Relaxed point defects in ZnAgGaTe3 (I-42d)

Each is one defect in a periodic cell, named by the atoms that it adds and removes. Nearby atoms may have rearranged, and its site needn't be the most stable one. Unless it was free, the lattice is the bulk crystal's, which may come from another functional.

One interstitial Ag atom (Ag17Ga16Te48Zn16, charge +1), relaxed in r2SCAN+rVV10:
97
Lattice="0 12.4627 0 12.4627 6.2314 0 3.1157 -3.1157 -18.1894" pbc="T T T"
Te 4.75 1.616 -16.751
Te 10.924 7.83 -16.781
Te 4.766 7.899 -16.779
Te 13.958 10.794 -16.761
Te 10.959 1.636 -16.738
Te 7.741 4.574 -16.744
Te 13.97 4.586 -16.738
Te 7.737 10.81 -16.732
Ag 3.142 -0.02 -15.267
Ag 3.191 6.29 -15.303
Ag 9.353 12.448 -15.261
Ga 6.266 3.071 -15.185
Ga 12.451 3.122 -15.181
Ag 9.35 6.199 -15.248
Ga 12.406 9.279 -15.207
Ga 6.247 9.342 -15.144
Te 7.751 1.535 -13.654
Te 13.954 7.742 -13.679
Te 7.748 7.772 -13.661
Te 4.739 10.899 -13.653
Te 4.799 4.662 -13.65
Te 10.97 4.665 -13.647
Te 10.952 10.901 -13.639
Ag 14.142 10.939 -13.629
Te 13.956 14.044 -13.623
Ga 6.246 12.448 -12.154
Ag 9.337 3.119 -12.071
Ga 12.458 6.203 -12.118
Ga 6.26 6.254 -12.116
Ga 12.397 12.528 -12.07
Ag 3.171 3.036 -12.015
Ag 9.34 9.327 -12.047
Ag 3.154 9.35 -12.039
Te 7.74 4.748 -10.561
Te 13.975 4.737 -10.559
Te 4.748 7.709 -10.55
Te 10.957 7.688 -10.566
Te 7.736 10.976 -10.568
Te 4.764 1.441 -10.532
Te 13.949 10.992 -10.531
Te 10.915 13.975 -10.508
Zn 3.115 -0.02 -9.079
Zn 6.251 3.119 -9.083
Zn 3.151 6.235 -9.076
Zn 9.347 6.218 -9.081
Zn 6.251 9.349 -9.079
Zn 12.445 9.297 -9.075
Zn 9.319 12.44 -9.066
Zn 12.48 15.587 -9.066
Te 1.654 1.61 -7.629
Te 4.599 4.599 -7.629
Te 10.825 4.61 -7.624
Te 1.654 7.84 -7.634
Te 7.884 7.846 -7.628
Te 4.595 10.83 -7.628
Te 10.827 10.833 -7.636
Te 7.871 14.079 -7.617
Ag 6.238 6.228 -6.159
Ag 12.468 6.232 -6.155
Ag 6.231 12.452 -6.152
Ag 12.466 12.459 -6.167
Ga 3.124 3.11 -6.038
Ga 3.125 9.337 -6.041
Ga 9.359 9.338 -6.04
Ga 9.354 15.573 -6.04
Te 4.681 1.598 -4.553
Te 1.558 4.622 -4.561
Te 7.791 4.618 -4.558
Te 4.681 7.825 -4.556
Te 1.557 10.844 -4.561
Te 7.794 10.847 -4.559
Te 10.912 14.057 -4.561
Te 10.916 7.831 -4.549
Ga 6.241 3.106 -3.066
Ga 6.241 9.334 -3.071
Ga 12.474 9.343 -3.066
Ga 12.469 15.563 -3.071
Ag 3.119 6.222 -2.962
Ag 9.352 6.219 -2.964
Ag 3.113 12.454 -2.968
Ag 9.348 12.457 -2.965
Te 1.486 1.613 -1.485
Te 4.762 4.602 -1.484
Te 1.49 7.846 -1.484
Te 7.718 7.841 -1.486
Te 4.755 10.831 -1.495
Te 10.992 10.841 -1.481
Te 7.716 14.073 -1.476
Te 10.993 17.063 -1.486
Zn 3.139 3.094 -0.029
Zn 0.039 6.208 -0.039
Zn 6.237 6.226 -0.036
Zn 12.452 6.237 -0.041
Zn 3.138 9.326 -0.028
Zn 9.365 9.327 -0.034
Zn 6.209 12.465 -0.041
Zn 9.335 15.599 -0.029

One interstitial Ga atom (Ag16Ga17Te48Zn16, charge +3), relaxed in r2SCAN+rVV10:
97
Lattice="0 12.4627 0 12.4627 6.2314 0 3.1157 -3.1157 -18.1894" pbc="T T T"
Zn 3.123 3.115 -18.184
Zn 6.254 6.224 -18.165
Zn 12.446 6.253 -18.161
Zn 3.123 9.355 -18.148
Ga 9.333 12.46 -17.992
Te 11.094 1.747 -16.778
Te 7.597 10.705 -16.782
Te 4.717 1.656 -16.687
Te 7.729 4.585 -16.697
Te 13.915 4.561 -16.708
Te 4.778 7.9 -16.707
Te 10.966 7.881 -16.689
Te 13.988 10.804 -16.69
Ag 9.353 12.457 -15.409
Ag 3.078 -0.007 -15.254
Ag 3.171 6.224 -15.25
Ag 9.348 6.227 -15.237
Ga 6.252 3.098 -15.098
Ga 12.454 9.365 -15.096
Ga 12.577 3.221 -14.897
Ga 6.113 9.231 -14.893
Te 7.777 1.497 -13.688
Te 10.922 10.957 -13.682
Te 4.742 4.658 -13.631
Te 10.931 4.713 -13.569
Te 7.762 7.74 -13.572
Te 13.962 7.791 -13.639
Te 4.689 10.951 -13.595
Te 14.012 13.965 -13.605
Ga 6.226 6.186 -12.082
Ga 12.469 6.273 -12.087
Ag 9.36 9.389 -12.051
Ga 6.266 12.457 -12.101
Ga 12.432 12.467 -12.102
Ag 3.117 3.11 -12.041
Ag 9.327 3.064 -12.048
Ag 3.116 9.341 -12.007
Te 4.749 1.482 -10.571
Te 13.959 4.759 -10.551
Te 10.953 7.747 -10.55
Te 13.944 10.967 -10.574
Te 7.746 4.718 -10.55
Te 4.729 7.691 -10.545
Te 7.745 10.979 -10.537
Te 10.959 13.947 -10.536
Zn 3.137 -0.009 -9.111
Zn 6.229 3.111 -9.091
Zn 3.076 6.232 -9.102
Zn 9.348 6.234 -9.111
Zn 6.224 9.34 -9.1
Zn 12.457 9.362 -9.072
Zn 9.366 12.45 -9.07
Zn 12.476 15.579 -9.082
Te 1.645 1.606 -7.657
Te 4.574 4.615 -7.657
Te 7.882 7.862 -7.651
Te 10.833 4.626 -7.648
Te 1.609 7.821 -7.605
Te 4.585 10.823 -7.639
Te 10.851 10.868 -7.588
Te 7.871 14.075 -7.639
Ag 6.225 6.236 -6.229
Ag 12.47 6.239 -6.17
Ag 6.217 12.464 -6.199
Ga 3.106 3.114 -6.1
Ga 9.35 3.125 -6.105
Ga 3.114 9.318 -6.069
Ga 9.346 9.358 -6.068
Ag 12.457 12.472 -6.05
Te 4.641 1.573 -4.595
Te 7.814 4.674 -4.615
Te 4.709 7.814 -4.569
Te 10.902 7.844 -4.579
Te 1.567 10.846 -4.585
Te 7.76 10.872 -4.574
Te 1.581 4.586 -4.517
Te 10.869 14.117 -4.512
Ga 6.236 3.124 -3.273
Ga 6.237 9.344 -3.094
Ga 12.417 9.346 -3.071
Ga 12.503 15.59 -3.072
Ag 9.36 6.238 -2.978
Ag 3.016 6.344 -3.036
Ag 9.433 12.359 -3.031
Ag 3.09 12.457 -2.976
Te 1.421 1.579 -1.514
Te 4.765 4.594 -1.486
Te 7.758 7.897 -1.515
Te 4.712 10.802 -1.526
Te 7.709 14.124 -1.479
Te 11.047 17.131 -1.51
Te 1.469 7.875 -1.42
Te 10.993 10.833 -1.42
Zn 2.9 3.095 -0.014
Zn 6.268 6.406 -0.031
Zn 6.203 12.285 -0.032
Zn 9.575 15.606 -0.012

One interstitial Ga atom (Ag16Ga17Te48Zn16, charge +2, atomic moments summing to 0.7 μB), relaxed in r2SCAN+rVV10:
97
Lattice="0 12.4627 0 12.4627 6.2314 0 3.1157 -3.1157 -18.1894" pbc="T T T"
Zn 3.121 3.117 -18.185
Zn 6.249 6.236 -18.165
Zn 12.45 6.24 -18.163
Zn 3.118 9.353 -18.16
Ga 9.342 12.464 -18
Te 4.728 1.66 -16.7
Te 11.096 1.762 -16.723
Te 7.729 4.595 -16.701
Te 13.97 4.607 -16.708
Te 4.725 7.861 -16.709
Te 10.964 7.869 -16.694
Te 7.6 10.703 -16.727
Te 13.973 10.8 -16.701
Ag 9.355 12.459 -15.339
Ag 3.112 0.018 -15.228
Ag 3.135 6.204 -15.228
Ag 9.347 6.226 -15.225
Ga 6.249 3.108 -15.11
Ga 12.456 9.35 -15.106
Ga 12.586 3.231 -14.962
Ga 6.116 9.23 -14.966
Te 7.761 1.516 -13.671
Te 10.937 10.937 -13.667
Te 4.741 4.659 -13.626
Te 10.946 4.706 -13.582
Te 7.748 7.749 -13.586
Te 13.962 7.791 -13.629
Te 4.693 10.926 -13.599
Te 14.007 13.987 -13.604
Ga 6.233 6.193 -12.093
Ga 12.466 6.263 -12.094
Ag 9.355 9.376 -12.051
Ga 6.255 12.451 -12.117
Ga 12.439 12.469 -12.116
Ag 3.116 3.112 -12.036
Ag 9.337 3.075 -12.048
Ag 3.119 9.339 -12
Te 4.748 1.477 -10.569
Te 13.946 10.976 -10.569
Te 7.744 4.72 -10.549
Te 13.957 4.758 -10.549
Te 4.738 7.69 -10.542
Te 10.953 7.738 -10.55
Te 7.742 10.981 -10.543
Te 10.961 13.942 -10.539
Zn 3.13 -0.003 -9.113
Zn 6.23 3.108 -9.088
Zn 3.085 6.232 -9.102
Zn 9.348 6.228 -9.109
Zn 6.232 9.342 -9.099
Zn 12.456 9.359 -9.078
Zn 9.36 12.452 -9.077
Zn 12.472 15.579 -9.084
Te 1.643 1.609 -7.654
Te 4.577 4.616 -7.653
Te 10.829 4.622 -7.645
Te 1.623 7.834 -7.614
Te 7.882 7.853 -7.648
Te 4.586 10.834 -7.649
Te 10.837 10.858 -7.603
Te 7.875 14.076 -7.635
Ag 6.23 6.228 -6.209
Ag 12.467 6.238 -6.17
Ag 6.216 12.466 -6.194
Ga 3.106 3.114 -6.09
Ga 9.35 3.125 -6.088
Ga 3.114 9.341 -6.067
Ga 9.346 9.348 -6.063
Ag 12.456 12.472 -6.096
Te 4.647 1.582 -4.591
Te 7.807 4.656 -4.597
Te 4.704 7.835 -4.58
Te 10.901 7.836 -4.571
Te 1.564 10.856 -4.574
Te 7.76 10.856 -4.581
Te 1.557 4.59 -4.541
Te 10.897 14.115 -4.534
Ga 6.23 3.118 -3.212
Ag 3.009 6.349 -3.061
Ga 6.235 9.345 -3.076
Ga 12.429 9.337 -3.064
Ag 9.447 12.348 -3.059
Ga 12.493 15.597 -3.062
Ag 9.351 6.235 -2.972
Ag 3.104 12.459 -2.97
Te 1.445 1.589 -1.499
Te 4.716 4.649 -1.539
Te 7.741 7.878 -1.497
Te 4.73 10.823 -1.501
Te 7.755 14.059 -1.536
Te 11.018 17.113 -1.493
Te 1.47 7.875 -1.431
Te 10.996 10.829 -1.429
Zn 2.969 3.111 -0.015
Zn 6.245 6.352 -0.021
Zn 6.225 12.35 -0.02
Zn 9.499 15.589 -0.007

Te in place of one Ag atom (Ag15Ga16Te49Zn16, charge +3), loosely relaxed in r2SCAN+rVV10:
96
Lattice="0 12.4627 0 12.4627 6.2314 0 3.1157 -3.1157 -18.1894" pbc="T T T"
Te 10.955 1.628 -16.751
Te 13.971 4.608 -16.771
Te 4.729 7.861 -16.77
Te 4.73 1.624 -16.748
Te 7.73 4.577 -16.739
Te 10.961 7.879 -16.741
Te 7.742 10.838 -16.746
Te 13.968 10.835 -16.736
Ag 3.075 0.022 -15.28
Ga 12.397 3.211 -15.255
Ag 3.181 6.198 -15.284
Ag 9.352 6.223 -15.293
Ag 9.355 12.461 -15.256
Ga 6.227 3.102 -15.189
Ga 6.294 9.266 -15.243
Ga 12.461 9.355 -15.188
Te 4.862 11.036 -13.758
Te 13.835 13.881 -13.765
Te 7.726 1.54 -13.668
Te 4.723 4.637 -13.657
Te 10.916 4.657 -13.651
Te 7.786 7.799 -13.662
Te 13.976 7.816 -13.672
Te 10.963 10.908 -13.659
Ga 6.32 6.152 -12.268
Ga 12.385 6.317 -12.265
Ga 6.299 0.068 -12.035
Ag 3.111 3.109 -12.046
Ag 9.307 3.098 -12.048
Te 3.053 9.313 -12.01
Ag 9.376 9.356 -12.04
Ga 12.391 12.376 -12.031
Te 4.733 1.511 -10.539
Te 7.724 4.759 -10.549
Te 13.812 4.91 -10.451
Te 4.89 7.567 -10.461
Te 10.981 7.708 -10.544
Te 7.768 10.982 -10.537
Te 13.974 10.953 -10.535
Te 10.932 13.945 -10.547
Zn 9.353 6.231 -9.089
Zn 3.198 0.068 -9.001
Zn 6.237 3.127 -9.047
Zn 3.047 6.181 -9.009
Zn 12.464 9.346 -9.044
Zn 6.305 9.422 -8.992
Zn 9.351 12.465 -9.028
Zn 12.389 15.503 -8.995
Te 1.636 1.618 -7.596
Te 4.592 4.612 -7.601
Te 10.803 4.616 -7.611
Te 7.888 7.835 -7.613
Te 1.646 7.863 -7.602
Te 4.584 10.835 -7.602
Te 10.825 10.836 -7.609
Te 7.868 14.09 -7.611
Ag 6.234 6.236 -6.131
Ag 12.454 6.225 -6.134
Ag 6.234 12.466 -6.139
Ag 12.456 12.465 -6.139
Ga 3.119 3.115 -6
Ga 3.12 9.346 -5.982
Ga 9.347 9.353 -6.01
Ga 9.335 15.578 -6.006
Te 4.682 1.602 -4.541
Te 1.55 4.629 -4.548
Te 7.784 4.634 -4.538
Te 4.683 7.829 -4.532
Te 10.908 7.836 -4.544
Te 1.547 10.857 -4.538
Te 7.78 10.858 -4.541
Te 10.903 14.066 -4.545
Ga 6.232 3.118 -3.055
Ga 12.457 9.353 -3.058
Ga 12.461 15.567 -3.052
Ag 3.108 6.23 -2.954
Ag 9.344 6.242 -2.952
Ga 6.231 9.348 -3.046
Ag 3.112 12.465 -2.955
Ag 9.338 12.47 -2.954
Te 1.476 1.621 -1.483
Te 4.747 4.611 -1.481
Te 1.479 7.843 -1.472
Te 7.711 7.853 -1.468
Te 4.747 10.845 -1.476
Te 10.982 10.856 -1.482
Te 7.709 14.087 -1.47
Te 10.985 17.078 -1.487
Zn 12.464 6.23 -0.054
Zn 3.111 3.114 -0.042
Zn 6.219 6.234 -0.041
Zn 3.132 9.323 -0.036
Zn 9.336 9.377 -0.041
Zn 6.233 12.457 -0.038
Zn 12.463 12.46 -0.028
Zn 9.362 15.58 -0.04

Te in place of one Ag atom (Ag15Ga16Te49Zn16, charge +1), loosely relaxed in r2SCAN+rVV10:
96
Lattice="0 12.4627 0 12.4627 6.2314 0 3.1157 -3.1157 -18.1894" pbc="T T T"
Zn 15.562 9.348 -18.177
Te 10.931 1.612 -16.766
Te 7.702 4.584 -16.774
Te 10.971 7.858 -16.768
Te 7.733 10.803 -16.757
Te 4.721 1.613 -16.726
Te 13.926 4.529 -16.738
Te 4.675 7.82 -16.735
Te 13.961 10.844 -16.715
Ag 3.001 0.008 -15.297
Ag 9.322 6.231 -15.322
Ag 9.325 12.457 -15.258
Ga 12.431 3.034 -15.156
Ga 6.222 3.119 -15.177
Ag 2.967 6.33 -15.158
Ga 6.278 9.235 -15.249
Ga 12.442 9.351 -15.189
Te 4.925 11.095 -13.808
Te 7.805 1.643 -13.668
Te 4.691 4.685 -13.709
Te 10.927 4.681 -13.717
Te 7.755 7.768 -13.656
Te 13.95 7.817 -13.657
Te 10.907 10.86 -13.678
Te 13.905 14.113 -13.518
Ga 6.303 6.11 -12.238
Ga 12.372 6.279 -12.249
Ga 12.423 12.424 -12.221
Ga 6.359 0.117 -12.11
Ag 3.144 3.124 -12.07
Ag 9.439 3.14 -12.028
Ag 9.331 9.332 -12.032
Te 3.741 9.825 -11.561
Te 4.733 1.486 -10.571
Te 7.757 4.707 -10.558
Te 10.945 7.707 -10.557
Te 7.742 10.984 -10.552
Te 13.929 10.957 -10.614
Te 10.946 13.871 -10.571
Te 13.775 4.9 -10.446
Te 4.979 7.499 -10.379
Zn 3.134 0.051 -9.052
Zn 6.216 3.11 -9.078
Zn 3.014 6.158 -9.087
Zn 9.343 6.219 -9.085
Zn 12.459 9.352 -9.091
Zn 9.333 12.457 -9.06
Zn 12.38 15.486 -9.072
Zn 6.32 9.401 -8.978
Te 1.634 1.644 -7.605
Te 4.566 4.61 -7.628
Te 10.808 4.591 -7.623
Te 7.927 7.845 -7.57
Te 1.644 7.852 -7.645
Te 4.569 10.841 -7.615
Te 10.822 10.838 -7.622
Te 7.85 14.076 -7.618
Ag 6.22 6.226 -6.164
Ag 12.453 6.227 -6.161
Ag 12.464 12.469 -6.164
Ag 6.218 12.451 -6.134
Ga 3.101 3.131 -6.013
Ga 3.107 9.338 -6.023
Ga 9.388 9.347 -5.992
Ga 9.327 15.566 -6.029
Te 7.77 4.622 -4.552
Te 4.672 7.828 -4.554
Te 1.535 10.84 -4.553
Te 10.897 14.055 -4.557
Te 4.664 1.608 -4.55
Te 1.54 4.637 -4.537
Te 10.93 7.825 -4.519
Te 7.783 10.846 -4.542
Ga 6.221 3.108 -3.057
Ga 6.219 9.34 -3.054
Ga 12.44 15.563 -3.057
Ag 3.109 6.237 -2.952
Ag 9.334 6.223 -2.955
Ga 12.471 9.348 -3.035
Ag 9.354 12.446 -2.951
Ag 3.102 12.453 -2.97
Te 1.477 1.602 -1.472
Te 4.736 4.601 -1.48
Te 1.453 7.832 -1.478
Te 7.695 7.841 -1.479
Te 4.736 10.839 -1.478
Te 10.987 10.837 -1.455
Te 7.71 14.074 -1.491
Te 10.974 17.066 -1.48
Zn 3.102 3.103 -0.027
Zn 6.215 6.223 -0.033
Zn 12.453 6.224 -0.028
Zn 3.085 9.336 -0.037
Zn 9.354 9.315 -0.021
Zn 6.243 12.45 -0.045
Zn 9.341 15.564 -0.022

Ag in place of one Te atom (Ag17Ga16Te47Zn16, charge +1), loosely relaxed in r2SCAN+rVV10:
96
Lattice="0 12.4627 0 12.4627 6.2314 0 3.1157 -3.1157 -18.1894" pbc="T T T"
Zn 3.138 3.059 -18.153
Zn 12.488 6.238 -18.173
Zn 9.338 9.335 -18.168
Zn 12.463 12.457 -18.184
Te 4.774 1.577 -16.663
Te 10.951 1.626 -16.717
Te 13.987 4.538 -16.715
Te 7.736 4.573 -16.715
Te 4.749 7.858 -16.737
Te 10.974 7.871 -16.708
Te 7.713 10.816 -16.684
Te 13.97 10.8 -16.731
Ag 2.989 0.065 -15.292
Ag 3.143 6.204 -15.287
Ag 9.338 6.237 -15.248
Ag 9.327 12.466 -15.212
Ga 6.258 3.107 -15.108
Ga 12.431 3.113 -15.144
Ga 12.48 9.345 -15.136
Ga 6.141 9.397 -15.11
Te 7.711 7.836 -13.676
Ag 4.634 10.898 -13.663
Te 13.987 14.01 -13.71
Te 7.698 1.516 -13.592
Te 4.733 4.677 -13.643
Te 10.929 4.668 -13.637
Te 13.982 7.803 -13.583
Te 10.979 10.907 -13.641
Ga 6.111 -0.074 -12.194
Ga 6.251 6.245 -12.174
Ga 12.428 6.237 -12.146
Ga 12.489 12.464 -12.15
Ag 3.143 3.148 -12.004
Ag 9.333 3.101 -12.021
Ag 3.001 9.288 -11.999
Ag 9.336 9.355 -12.049
Te 4.731 1.476 -10.554
Te 7.728 4.777 -10.571
Te 13.988 4.808 -10.577
Te 10.956 7.72 -10.561
Te 4.77 7.77 -10.615
Te 7.7 10.998 -10.596
Te 10.99 13.941 -10.573
Te 13.975 11.009 -10.549
Zn 3.137 0.033 -9.061
Zn 6.251 3.128 -9.102
Zn 9.354 6.233 -9.087
Zn 3.142 6.282 -9.124
Zn 6.261 9.371 -9.085
Zn 12.464 9.357 -9.095
Zn 9.341 12.478 -9.124
Zn 12.494 15.582 -9.113
Te 4.589 4.626 -7.659
Te 10.8 10.847 -7.651
Te 1.624 1.621 -7.62
Te 10.841 4.608 -7.647
Te 7.87 7.845 -7.626
Te 1.648 7.853 -7.63
Te 4.59 10.84 -7.626
Te 7.881 14.088 -7.641
Ag 6.235 12.47 -6.16
Ag 12.446 12.464 -6.169
Ga 3.109 3.134 -6.058
Ag 6.223 6.228 -6.145
Ag 12.464 6.217 -6.132
Ga 3.122 9.348 -6.031
Ga 9.341 9.35 -6.043
Ga 9.363 15.58 -6.047
Te 4.674 1.621 -4.566
Te 1.544 4.631 -4.558
Te 7.793 4.622 -4.555
Te 10.905 7.842 -4.551
Te 4.683 7.843 -4.533
Te 1.553 10.838 -4.526
Te 7.788 10.865 -4.549
Te 10.903 14.06 -4.54
Ga 6.227 3.119 -3.058
Ga 12.462 9.346 -3.055
Ag 3.106 6.232 -2.957
Ag 9.341 6.24 -2.953
Ga 6.244 9.357 -3.044
Ag 3.121 12.475 -2.961
Ga 12.46 15.557 -3.033
Ag 9.33 12.475 -2.934
Te 1.479 1.623 -1.469
Te 4.749 4.619 -1.47
Te 10.989 10.848 -1.464
Te 4.754 10.851 -1.462
Te 10.975 17.07 -1.468
Te 1.472 7.826 -1.437
Te 7.723 7.86 -1.448
Te 7.685 14.085 -1.446
Zn 3.148 3.089 -0.008
Zn 6.242 6.225 -0.01
Zn 3.146 9.316 -0.017
Zn 0.035 12.426 -0.032

Ag in place of one Te atom (Ag17Ga16Te47Zn16, charge -1), relaxed in r2SCAN+rVV10:
96
Lattice="0 12.4627 0 12.4627 6.2314 0 3.1157 -3.1157 -18.1894" pbc="T T T"
Zn 9.376 3.072 -18.164
Zn 12.495 6.195 -18.156
Zn 12.468 12.431 -18.183
Zn 6.322 -0.091 -18.146
Zn 3.15 3.03 -18.143
Zn 9.318 9.355 -18.131
Te 4.757 7.681 -16.908
Te 4.813 1.576 -16.677
Te 10.957 1.577 -16.685
Te 7.755 4.546 -16.726
Te 14.012 4.509 -16.717
Te 10.986 7.846 -16.713
Te 13.972 10.774 -16.732
Te 7.648 10.693 -16.638
Ag 3.018 0.072 -15.308
Ag 3.152 6.192 -15.289
Ag 9.336 6.227 -15.234
Ag 9.226 12.447 -15.223
Ga 6.306 3.085 -15.077
Ga 12.455 3.093 -15.133
Ga 5.793 9.305 -15.097
Ga 12.462 9.341 -15.124
Te 7.671 7.816 -13.743
Ag 4.646 10.906 -13.65
Te 14.008 13.999 -13.691
Te 4.757 4.675 -13.644
Te 10.969 4.67 -13.64
Te 14.003 7.82 -13.594
Te 10.946 10.911 -13.644
Te 7.666 1.505 -13.534
Ga 5.763 0.039 -12.173
Ga 6.297 6.257 -12.194
Ga 12.457 6.252 -12.153
Ga 12.472 12.47 -12.163
Ag 9.324 3.111 -12.055
Ag 9.234 9.36 -12.072
Ag 3.161 3.158 -11.999
Ag 3.028 9.289 -11.979
Te 7.646 11.109 -10.661
Te 7.753 4.795 -10.553
Te 14.008 4.837 -10.564
Te 4.811 7.778 -10.604
Te 10.953 7.764 -10.606
Te 13.979 11.039 -10.552
Te 10.993 13.965 -10.572
Te 4.748 1.674 -10.362
Zn 9.309 12.459 -9.169
Zn 3.147 0.103 -9.06
Zn 3.156 6.319 -9.134
Zn 9.377 6.273 -9.12
Zn 6.328 9.441 -9.137
Zn 12.47 9.371 -9.117
Zn 12.5 15.613 -9.121
Zn 6.269 3.26 -8.977
Te 10.814 10.869 -7.667
Te 1.599 1.64 -7.596
Te 10.837 4.63 -7.648
Te 4.567 4.725 -7.568
Te 1.657 7.885 -7.634
Te 7.893 7.877 -7.642
Te 4.596 10.858 -7.647
Te 7.896 14.104 -7.632
Ag 6.245 12.472 -6.167
Ag 12.474 12.47 -6.188
Ga 3.107 3.141 -6.052
Ag 12.457 6.212 -6.11
Ag 6.273 6.297 -6.114
Ga 9.372 9.365 -6.06
Ga 9.377 15.575 -6.054
Ga 3.144 9.369 -6.042
Te 4.675 1.617 -4.57
Te 1.535 4.618 -4.555
Te 7.795 4.606 -4.562
Te 7.808 10.863 -4.558
Te 10.921 14.058 -4.559
Te 10.9 7.848 -4.539
Te 4.692 7.868 -4.521
Te 1.565 10.837 -4.521
Ga 6.246 3.096 -3.052
Ag 3.16 6.176 -2.987
Ag 9.324 6.239 -2.962
Ga 12.475 9.328 -3.034
Ga 6.264 9.368 -3.037
Ga 12.473 15.538 -3.04
Ag 3.132 12.472 -2.945
Ag 9.364 12.46 -2.938
Te 1.482 1.608 -1.451
Te 4.775 4.585 -1.457
Te 1.467 7.737 -1.509
Te 4.777 10.838 -1.465
Te 10.989 10.819 -1.45
Te 7.7 14.053 -1.454
Te 10.956 17.046 -1.504
Te 7.715 7.841 -1.441
Zn 3.164 9.213 -0.107
Zn 0.04 12.36 -0.038

Ag in place of one Te atom (Ag17Ga16Te47Zn16, charge -3), relaxed in r2SCAN+rVV10:
96
Lattice="0 12.4627 0 12.4627 6.2314 0 3.1157 -3.1157 -18.1894" pbc="T T T"
Zn 15.524 3.118 -18.176
Zn 9.216 3.172 -18.161
Zn 6.23 6.136 -18.159
Zn 12.503 6.163 -18.185
Zn 9.371 9.272 -18.174
Zn 12.362 12.481 -18.156
Zn 5.895 -0.021 -17.847
Zn 15.478 8.856 -17.714
Ag 5.601 2.473 -17.405
Te 7.769 10.784 -16.76
Te 13.895 10.838 -16.776
Te 10.926 1.725 -16.71
Te 10.969 7.788 -16.708
Te 4.729 7.868 -16.734
Te 7.511 4.422 -16.634
Te 14.121 4.723 -16.632
Ag 3.94 0.785 -16.043
Ag 3.112 6.172 -15.252
Ag 9.244 6.161 -15.251
Ga 12.505 3.191 -15.189
Ga 12.515 9.32 -15.166
Ga 6.231 9.379 -15.182
Ag 9.345 12.445 -15.241
Ga 5.647 2.402 -14.805
Te 14.173 7.682 -13.924
Te 4.732 11.17 -13.912
Te 7.711 7.823 -13.654
Te 10.997 10.877 -13.66
Te 13.994 14.055 -13.684
Te 4.768 4.725 -13.594
Te 10.985 4.708 -13.647
Te 7.903 1.535 -13.486
Ga 12.565 6.349 -12.272
Ag 3.228 9.527 -12.27
Ag 3.075 3.081 -12.164
Ga 6.316 12.436 -12.171
Ga 12.5 12.468 -12.196
Ga 6.164 6.311 -12.139
Ag 9.357 9.35 -12.067
Ag 9.433 3.213 -11.94
Te 4.748 1.467 -10.609
Te 7.705 4.832 -10.552
Te 14.008 4.783 -10.643
Te 10.994 7.721 -10.586
Te 4.688 7.849 -10.59
Te 13.977 10.96 -10.602
Te 7.719 10.929 -10.532
Te 11.033 13.923 -10.549
Zn 3.118 6.266 -9.167
Zn 12.553 15.602 -9.153
Zn 3.136 -0.003 -9.128
Zn 6.217 3.13 -9.138
Zn 9.367 6.263 -9.11
Zn 12.449 9.366 -9.112
Zn 9.348 12.458 -9.13
Zn 6.209 9.357 -9.043
Te 1.648 1.629 -7.657
Te 4.577 4.637 -7.662
Te 10.878 4.614 -7.7
Te 7.888 14.102 -7.676
Te 1.653 7.838 -7.633
Te 7.857 7.839 -7.608
Te 4.581 10.86 -7.584
Te 10.812 10.854 -7.62
Ag 12.49 6.219 -6.162
Ag 6.189 6.236 -6.108
Ag 6.249 12.514 -6.15
Ag 12.479 12.452 -6.116
Ga 9.4 15.594 -6.095
Ga 3.103 3.135 -6.045
Ga 3.121 9.321 -6.011
Ga 9.333 9.346 -6.033
Te 4.69 1.657 -4.558
Te 7.838 4.613 -4.602
Te 10.916 7.834 -4.57
Te 10.907 14.086 -4.552
Te 1.569 4.624 -4.496
Te 4.62 7.788 -4.459
Te 1.551 10.82 -4.54
Te 7.752 10.836 -4.543
Ga 6.202 3.227 -3.017
Ag 9.356 6.23 -2.959
Ga 6.219 9.321 -3.011
Ga 12.447 9.326 -3.008
Ag 3.149 12.462 -2.993
Ag 9.306 12.509 -2.964
Ga 12.496 15.514 -2.954
Ag 3.058 6.22 -2.732
Te 1.464 1.553 -1.489
Te 4.722 10.811 -1.453
Te 10.917 10.835 -1.506
Te 7.654 14.079 -1.466
Te 7.691 7.805 -1.448
Te 10.941 17.056 -1.433
Te 4.666 4.497 -1.307
Te 1.318 7.726 -1.24
